Relaxed point defects in W3TeF16 (P1)

Each is one defect in a periodic cell, named by the atoms that it adds and removes. Nearby atoms may have rearranged, and its site needn't be the most stable one. Unless it was free, the lattice is the bulk crystal's, which may come from another functional.

One W vacancy (F80Te5W14), relaxed in r2SCAN+rVV10:
99
Lattice="8.8937 -4.8374 0.0046 -6.8726 -9.6519 0.0031 9.7095 -7.4218 -13.3391" pbc="T T T"
F 11.108 -20.464 -13.266
F 14.497 -13.881 -13.212
F 9.566 -13.812 -13.074
F 8.506 -18.664 -13
F 13.433 -18.691 -12.934
W 7.883 -16.934 -12.87
W 12.816 -16.911 -12.894
W 13.893 -12.153 -12.94
W 8.896 -12.094 -12.906
F 10.047 -8.521 -12.667
Te 3.714 -16.403 -12.493
F 11.207 -17.679 -12.388
F 7.307 -12.911 -12.396
F 12.304 -12.937 -12.383
F 6.251 -17.697 -12.325
F 2.593 -16.437 -10.898
Te 14.963 -11.472 -10.858
Te 8.794 -16.083 -10.775
Te 9.8 -11.27 -10.795
Te 4.817 -11.19 -10.812
F 1.296 -14.332 -8.97
F 6.187 -14.347 -8.962
F 7.184 -9.519 -8.962
F 12.157 -9.545 -9
F 11.139 -14.343 -8.937
F 9.465 -8.458 -8.352
F 7.54 -18.124 -8.329
F 3.567 -13.277 -8.316
F 8.469 -13.299 -8.322
F 4.516 -8.444 -8.307
F 5.299 -16.921 -7.771
F 1.344 -12.079 -7.702
F 6.251 -12.088 -7.7
F 11.189 -12.08 -7.682
F 7.251 -7.244 -7.717
W 2.046 -13.757 -7.396
W 6.948 -13.764 -7.393
W 3.002 -8.913 -7.371
W 7.959 -8.913 -7.405
W 12.878 -8.93 -7.422
F 2.759 -15.422 -7.098
F 7.667 -15.434 -7.118
F 3.722 -10.581 -7.089
F 8.662 -10.591 -7.117
F 4.692 -5.76 -7.112
F 5.438 -14.258 -6.467
F 0.523 -14.236 -6.484
F 1.484 -9.407 -6.457
F 6.44 -9.397 -6.481
F 11.349 -9.409 -6.519
F -2.157 -13.109 -5.866
F 8.726 -8.312 -5.85
F 7.708 -13.16 -5.834
F 2.792 -13.139 -5.835
F 3.755 -8.303 -5.813
F 5.348 -11.761 -4.889
F 0.412 -11.722 -4.871
F 1.379 -6.906 -4.913
F 6.37 -6.898 -4.944
F 11.256 -6.909 -4.873
F 7.613 -10.66 -4.281
F 3.634 -5.789 -4.307
F -2.246 -10.639 -4.23
F 2.691 -10.644 -4.241
F 8.609 -5.814 -4.231
F 5.389 -9.478 -3.654
F 1.413 -4.616 -3.682
F 6.368 -4.636 -3.685
F 4.431 -14.293 -3.622
F 0.482 -9.462 -3.597
W 2.128 -6.276 -3.362
W -3.773 -11.123 -3.307
W 1.175 -11.14 -3.312
W 6.102 -11.138 -3.338
W 7.066 -6.303 -3.338
F 7.78 -7.976 -3.063
F 1.899 -12.796 -3.032
F -2.059 -7.955 -3.031
F 2.868 -7.924 -3.043
F 3.842 -3.128 -3.037
F 5.514 -6.808 -2.506
F -0.308 -11.603 -2.35
F 4.616 -11.608 -2.383
F 0.634 -6.752 -2.422
F 1.622 -1.971 -2.369
F -2.953 -10.5 -1.757
F 1.996 -10.518 -1.759
F -1.977 -5.656 -1.804
F 7.77 -5.709 -1.764
F 2.923 -5.618 -1.82
F 3.462 -14.026 -0.983
F 0.44 -4.209 -0.852
F 5.381 -4.248 -0.932
F 4.403 -9.182 -0.836
F -0.571 -9.071 -0.814
F 2.147 -8.087 -0.267
F -2.857 -8.118 -0.188
F -1.844 -3.282 -0.215
F 3.163 -3.278 -0.134
